Relaxed structures from a DFT study of a free-standing (001) film of 8 cation layers cut from polar orthorhombic (Pca21) Hf0.5Zr0.5O2; polar axis c, Hf and Zr in alternate planes, with 1 × (OH⁻ added on the positive face and H⁺ added on the negative face) per 26 Å² cell

They can include metastable forms, forms that only their symmetry keeps from distorting, and reference structures, such as a clean host or a free molecule. Many lattices were held, and may come from another functional. Learned potentials proposed many of the starting structures, and made any amorphous part.

A film (2 H, 8 Hf, 33 O and 8 Zr atoms), relaxed in r2SCAN+rVV10:
51
Lattice="5.0381 0 0 -0.0016 5.2489 0 0 0 34.9" pbc="T T F"
H 3.594 4.771 7
O 2.868 4.109 7.082
O 4.727 0.708 7.7
O 0.631 3.16 8.166
Zr 3.862 2.492 8.345
Hf 1.313 4.991 8.369
O 2.382 1.252 9.337
O 2.837 3.908 9.607
O 4.601 2.001 10.306
O 0.482 4.695 10.296
Hf 3.691 0.179 10.825
Zr 1.378 2.811 10.751
O 2.293 1.36 11.986
O 2.738 4.009 12.075
O 4.63 0.647 12.715
O 0.417 3.277 12.692
Zr 3.698 2.459 13.297
Hf 1.343 5.065 13.309
O 2.298 1.233 14.55
O 2.723 3.877 14.582
O 4.631 1.957 15.205
O 0.366 4.579 15.176
Hf 3.676 0.174 15.823
Zr 1.341 2.793 15.821
O 2.313 1.373 17.089
O 2.73 4.023 17.102
O 4.674 0.676 17.685
O 0.396 3.301 17.72
Zr 3.696 2.455 18.342
Hf 1.349 5.078 18.355
O 2.311 1.228 19.611
O 2.726 3.875 19.629
O 4.648 1.943 20.243
O 0.36 4.576 20.216
Hf 3.67 0.171 20.88
Zr 1.353 2.79 20.865
O 2.322 1.383 22.135
O 2.729 4.028 22.17
O 4.675 0.678 22.746
O 0.402 3.305 22.758
Zr 3.721 2.466 23.384
Hf 1.305 5.054 23.445
O 2.344 1.248 24.591
O 2.751 3.871 24.689
O 4.734 1.92 25.345
O 0.357 4.574 25.346
Hf 3.58 0.214 25.874
Zr 1.506 2.706 25.953
O 2.454 1.436 27.095
O 2.694 4.118 27.246
H 2.292 4.702 27.9

A film (2 H, 8 Hf, 33 O and 8 Zr atoms), relaxed in r2SCAN+rVV10:
51
Lattice="5.0381 0 0 -0.0016 5.2489 0 0 0 34.8" pbc="T T F"
H 3.59 4.751 6.981
O 2.864 4.09 7.065
O 4.722 0.69 7.681
O 0.628 3.141 8.152
Zr 3.857 2.473 8.328
Hf 1.309 4.973 8.351
O 2.377 1.234 9.318
O 2.832 3.891 9.589
O 4.594 1.984 10.288
O 0.475 4.68 10.278
Zr 1.37 2.796 10.731
Hf 3.684 0.163 10.808
O 2.285 1.345 11.969
O 2.73 3.995 12.057
O 4.622 0.634 12.697
O 0.409 3.264 12.672
Zr 3.691 2.446 13.28
Hf 1.335 5.052 13.291
O 2.29 1.222 14.534
O 2.714 3.866 14.563
O 4.623 1.946 15.186
O 0.355 4.567 15.155
Hf 3.667 0.164 15.805
Zr 1.333 2.784 15.804
O 2.3 1.365 17.078
O 2.716 4.016 17.08
O 4.66 0.667 17.668
O 0.38 3.297 17.699
Zr 3.686 2.448 18.328
Hf 1.338 5.071 18.335
O 2.29 1.221 19.608
O 2.705 3.868 19.601
O 4.632 1.936 20.222
O 0.341 4.567 20.2
Hf 3.653 0.162 20.859
Zr 1.338 2.788 20.854
O 2.696 4.023 22.121
O 2.291 1.376 22.155
O 4.638 0.671 22.721
O 0.363 3.306 22.748
Zr 3.722 2.431 23.426
Hf 1.304 5.083 23.374
O 2.668 3.894 24.579
O 2.247 1.225 24.673
O 0.258 4.546 25.294
O 4.636 1.923 25.364
Hf 3.506 0.101 25.905
Zr 1.439 2.85 25.892
O 2.558 4.063 27.078
O 2.445 1.476 27.23
H 2.879 2.106 27.819

A film (2 H, 8 Hf, 33 O and 8 Zr atoms), relaxed in r2SCAN+rVV10:
51
Lattice="5.0381 0 0 -0.0016 5.2489 0 0 0 34.9" pbc="T T F"
H 1.403 2.036 6.976
O 2.109 1.364 7.096
O 0.345 3.334 7.74
O 4.409 0.563 8.163
Zr 3.716 2.372 8.355
Hf 1.166 5.11 8.408
O 2.664 3.913 9.37
O 2.189 1.276 9.626
O 4.52 2.071 10.332
O 0.395 4.632 10.318
Hf 3.637 0.205 10.787
Zr 1.327 2.804 10.84
O 2.726 4.018 12.012
O 2.29 1.368 12.099
O 4.635 0.656 12.693
O 0.423 3.279 12.765
Zr 3.691 2.452 13.324
Hf 1.337 5.086 13.331
O 2.295 1.237 14.601
O 2.723 3.89 14.577
O 4.627 1.958 15.223
O 0.364 4.594 15.205
Zr 1.336 2.803 15.837
Hf 3.671 0.179 15.853
O 2.302 1.383 17.12
O 2.719 4.028 17.116
O 4.661 0.682 17.714
O 0.384 3.31 17.735
Zr 3.686 2.463 18.366
Hf 1.339 5.084 18.375
O 2.298 1.234 19.637
O 2.713 3.883 19.648
O 0.347 4.582 20.236
O 4.635 1.952 20.267
Hf 3.659 0.179 20.902
Zr 1.342 2.797 20.887
O 2.31 1.39 22.158
O 2.717 4.036 22.19
O 4.663 0.686 22.767
O 0.39 3.313 22.779
Zr 3.71 2.474 23.405
Hf 1.293 5.063 23.467
O 2.332 1.256 24.613
O 2.739 3.88 24.71
O 4.722 1.928 25.365
O 0.345 4.583 25.368
Hf 3.569 0.222 25.896
Zr 1.494 2.714 25.974
O 2.443 1.445 27.117
O 2.68 4.127 27.267
H 2.279 4.708 27.924
